Relaxed surfaces of Ni2Al (Fm-3m)

Miller indices refer to the conventional cell with roughly a = 5.4 Å. A slab's termination, or an adsorbate's site, needn't be the most stable one. Unless it was free, the lattice is the bulk crystal's, which may come from another functional.

A (211) slab (10 Al and 20 Ni atoms), relaxed in PBEsol with the first 9 atoms held:
30
Lattice="3.8144 0 0 0 9.3433 0 0 0 24.9912" pbc="T T F"
Al 1.907 0 11.394
Ni 1.907 2.336 11.394
Ni 1.907 7.007 11.394
Ni 0 3.893 12.496
Al 0 6.229 12.496
Ni 0 8.565 12.496
Ni 1.907 0.779 13.597
Al 1.907 3.114 13.597
Ni 1.907 5.45 13.597
Al 0 1.085 8.086
Ni 0 3.619 8.087
Ni 1.907 2.256 8.929
Al 1.907 6.853 9.002
Ni 1.907 9.224 9.027
Ni 1.907 4.544 9.415
Ni 0 8.066 10.009
Ni 0 5.715 10.142
Al 0 3.326 10.296
Ni 0 1.039 10.445
Ni 0 2.156 14.625
Al 0 9.196 14.695
Ni 0 6.877 14.771
Ni 0 4.537 14.95
Ni 1.907 8.156 15.717
Ni 1.907 3.526 15.932
Ni 1.907 1.211 16.002
Al 1.907 5.854 15.952
Ni 0 0.117 16.985
Al 0 2.522 16.958
Al 1.907 8.867 17.985

A (211) slab (10 Al and 20 Ni atoms), relaxed in PBEsol with the first 12 atoms held:
30
Lattice="3.8144 0 0 0 9.3433 0 0 0 23.89" pbc="T T F"
Al 1.907 0 10.293
Ni 1.907 2.336 10.293
Ni 1.907 7.007 10.293
Ni 0 3.893 11.394
Al 0 6.229 11.394
Ni 0 8.565 11.394
Ni 1.907 0.779 12.496
Al 1.907 3.114 12.496
Ni 1.907 5.45 12.496
Al 0 0 13.597
Ni 0 2.336 13.597
Ni 0 7.007 13.597
Al 0 0.19 6.936
Ni 0 2.559 7.127
Ni 1.907 3.941 8.045
Al 1.907 6.388 7.997
Ni 1.907 8.813 8.009
Ni 0 7.826 8.964
Ni 0 5.473 9.123
Ni 0 0.91 9.162
Al 0 3.208 9.251
Al 1.907 6.135 14.639
Ni 1.907 8.434 14.728
Ni 1.907 3.87 14.767
Ni 1.907 1.517 14.926
Ni 0 5.402 15.845
Ni 0 0.53 15.881
Al 0 2.955 15.893
Ni 1.907 6.785 16.763
Al 1.907 9.153 16.954

A (331) slab (20 Al and 40 Ni atoms), relaxed in PBEsol with the first 22 atoms held:
60
Lattice="3.8144 0 0 0 16.6265 0 0 0 26.3555" pbc="T T F"
Al 0 0.875 11.012
Al 1.907 9.188 11.012
Ni 0 7.876 11.321
Ni 1.907 16.189 11.321
Ni 0 5.25 11.94
Ni 1.907 13.564 11.94
Al 1.907 3.938 12.25
Al 0 12.251 12.25
Ni 0 2.625 12.559
Ni 1.907 10.938 12.559
Ni 0 0 13.178
Ni 1.907 8.313 13.178
Al 0 7.001 13.487
Al 1.907 15.314 13.487
Ni 1.907 5.688 13.797
Ni 0 14.001 13.797
Ni 1.907 3.063 14.415
Ni 0 11.376 14.415
Al 0 1.75 14.725
Al 1.907 10.063 14.725
Ni 1.907 0.438 15.034
Ni 0 8.751 15.034
Al 0 16.492 7.371
Ni 1.907 15.058 7.584
Al 1.907 9.505 8.016
Ni 1.907 12.646 8.112
Al 0 11.269 8.604
Al 1.907 3.234 8.685
Ni 0 1.777 8.804
Ni 1.907 0.427 8.922
Ni 0 8.824 9.084
Al 0 6.129 9.477
Ni 1.907 7.455 9.483
Ni 0 15.649 9.546
Al 1.907 14.385 9.776
Ni 0 13.129 10.031
Ni 0 3.626 10.236
Ni 1.907 5.089 10.216
Ni 1.907 11.7 10.27
Ni 1.907 2.146 10.755
Ni 0 10.423 10.903
Ni 0 6.42 15.78
Ni 1.907 14.621 15.78
Al 0 13.209 15.905
Al 1.907 4.977 15.989
Ni 0 3.649 16.078
Ni 1.907 11.943 16.208
Ni 1.907 2.137 16.718
Ni 1.907 8.82 16.717
Ni 0 10.397 16.724
Ni 0 0.609 16.764
Ni 0 14.838 17.504
Al 1.907 16.275 17.565
Ni 1.907 6.575 17.688
Al 0 7.978 17.704
Ni 0 5.274 17.879
Ni 0 12.344 18.063
Al 0 2.561 18.197
Ni 1.907 4.029 18.165
Al 1.907 10.747 18.199
